Relaxed surfaces of ZrBi2H (R3m)

Miller indices refer to the conventional cell with roughly a = 3.5 Å, c = 26.5 Å. A slab's termination, or an adsorbate's site, needn't be the most stable one. Unless it was free, the lattice is the bulk crystal's, which may come from another functional.

A (0001) slab (2 Bi, 1 H and 1 Zr atoms), relaxed in RPBE:
4
Lattice="3.4619 0 0 -1.7309 2.9981 0 0 0 20.0195" pbc="T T F"
Bi 0 0 7.478
H 1.731 0.999 10.015
Zr 0 1.999 10.012
Bi 0 0 12.545

A (0001) slab with H added as an adsorbate (8 Bi, 5 H and 4 Zr atoms), relaxed in RPBE with the first 12 atoms held:
17
Lattice="6.9237 0 0 -3.4619 5.9961 0 0 0 20.0195" pbc="T T F"
Bi 0 0 6.228
Bi 3.462 0 6.228
Bi -1.731 2.998 6.228
Bi 1.731 2.998 6.228
H 1.731 0.999 8.765
H 5.193 0.999 8.765
Zr 0 1.999 8.762
Zr 3.462 1.999 8.762
H 0 3.997 8.765
H 3.462 3.997 8.765
Zr -1.731 4.997 8.762
Zr 1.731 4.997 8.762
H 0 1.999 10.739
Bi 3.462 0 11.274
Bi 1.866 3.076 11.318
Bi 5.058 3.076 11.318
Bi 3.462 5.84 11.318

A (0001) slab with H added as an adsorbate (8 Bi, 5 H and 4 Zr atoms), relaxed in RPBE with the first 12 atoms held:
17
Lattice="6.9237 0 0 -3.4619 5.9961 0 0 0 20.0195" pbc="T T F"
Bi 0 0 6.228
Bi 3.462 0 6.228
Bi -1.731 2.998 6.228
Bi 1.731 2.998 6.228
H 1.731 0.999 8.765
H 5.193 0.999 8.765
Zr 0 1.999 8.762
Zr 3.462 1.999 8.762
H 0 3.997 8.765
H 3.462 3.997 8.765
Zr -1.731 4.997 8.762
Zr 1.731 4.997 8.762
Bi 3.464 0.001 11.291
Bi 0.001 0.07 11.321
Bi -1.67 2.964 11.321
Bi 1.661 2.958 11.309
H 3.462 3.997 12.032

A (0001) slab with S added as an adsorbate (8 Bi, 4 H, 1 S and 4 Zr atoms), relaxed in RPBE with the first 12 atoms held:
17
Lattice="6.9237 0 0 -3.4619 5.9961 0 0 0 20.0195" pbc="T T F"
Bi 0 0 6.228
Bi 3.462 0 6.228
Bi -1.731 2.998 6.228
Bi 1.731 2.998 6.228
H 1.731 0.999 8.765
H 5.193 0.999 8.765
Zr 0 1.999 8.762
Zr 3.462 1.999 8.762
H 0 3.997 8.765
H 3.462 3.997 8.765
Zr -1.731 4.997 8.762
Zr 1.731 4.997 8.762
Bi 0 0 11.331
Bi 3.462 0.063 11.417
Bi 1.786 2.966 11.417
Bi 5.138 2.966 11.417
S 0 3.997 13.309

A (0001) slab with S added as an adsorbate (8 Bi, 4 H, 1 S and 4 Zr atoms), relaxed in RPBE with the first 12 atoms held:
17
Lattice="6.9237 0 0 -3.4619 5.9961 0 0 0 20.0195" pbc="T T F"
Bi 0 0 6.228
Bi 3.462 0 6.228
Bi -1.731 2.998 6.228
Bi 1.731 2.998 6.228
H 1.731 0.999 8.765
H 5.193 0.999 8.765
Zr 0 1.999 8.762
Zr 3.462 1.999 8.762
H 0 3.997 8.765
H 3.462 3.997 8.765
Zr -1.731 4.997 8.762
Zr 1.731 4.997 8.762
Bi 0 5.988 11.294
Bi 1.615 2.783 11.389
Bi 5.308 2.783 11.389
Bi 3.462 5.429 11.419
S 0 0.962 13.394

A (0001) slab with Cl added as an adsorbate (8 Bi, 1 Cl, 4 H and 4 Zr atoms), relaxed in RPBE with the first 12 atoms held:
17
Lattice="6.9237 0 0 -3.4619 5.9961 0 0 0 20.0195" pbc="T T F"
Bi 0 0 6.228
Bi 3.462 0 6.228
Bi -1.731 2.998 6.228
Bi 1.731 2.998 6.228
H 1.731 0.999 8.765
H 5.193 0.999 8.765
Zr 0 1.999 8.762
Zr 3.462 1.999 8.762
H 0 3.997 8.765
H 3.462 3.997 8.765
Zr -1.731 4.997 8.762
Zr 1.731 4.997 8.762
Bi 3.464 0.001 11.338
Bi 0.001 0.038 11.377
Bi -1.698 2.98 11.377
Bi 1.688 2.974 11.367
Cl 3.453 3.992 13.751

A (0001) slab with N added as an adsorbate (6 Bi, 3 H, 1 N and 3 Zr atoms), relaxed in RPBE with the first 9 atoms held:
13
Lattice="0 5.9961 0 -5.1928 2.9981 0 0 0 20.0195" pbc="T T F"
Bi 0 0 6.228
Bi -1.731 2.998 6.228
Bi -3.462 5.996 6.228
H -1.731 0.999 8.765
Zr -3.462 1.999 8.762
Zr 0 1.999 8.762
H -3.462 3.997 8.765
H 0 3.997 8.765
Zr -1.731 4.997 8.762
Bi 0 0 11.331
Bi -1.731 2.998 11.281
Bi -3.462 5.996 11.281
N 0 0 13.318

A (0001) slab with N added as an adsorbate (6 Bi, 3 H, 1 N and 3 Zr atoms), relaxed in RPBE with the first 9 atoms held:
13
Lattice="0 5.9961 0 -5.1928 2.9981 0 0 0 20.0195" pbc="T T F"
Bi 0 0 6.228
Bi -1.731 2.998 6.228
Bi -3.462 5.996 6.228
H -1.731 0.999 8.765
Zr -3.462 1.999 8.762
Zr 0 1.999 8.762
H -3.462 3.997 8.765
H 0 3.997 8.765
Zr -1.731 4.997 8.762
N -1.731 0.999 9.81
Bi -4.872 2.813 11.388
Bi -1.731 3.369 11.388
Bi -3.783 5.811 11.388

A (0001) slab with N added as an adsorbate (6 Bi, 3 H, 1 N and 3 Zr atoms), relaxed in RPBE with the first 9 atoms held:
13
Lattice="0 5.9961 0 -5.1928 2.9981 0 0 0 20.0195" pbc="T T F"
Bi 0 0 6.228
Bi -1.731 2.998 6.228
Bi -3.462 5.996 6.228
H -1.731 0.999 8.765
Zr -3.462 1.999 8.762
Zr 0 1.999 8.762
H -3.462 3.997 8.765
H 0 3.997 8.765
Zr -1.731 4.997 8.762
N -1.73 4.996 10.85
Bi -1.729 2.789 11.355
Bi -5.011 3.101 11.355
Bi -3.641 6.1 11.357
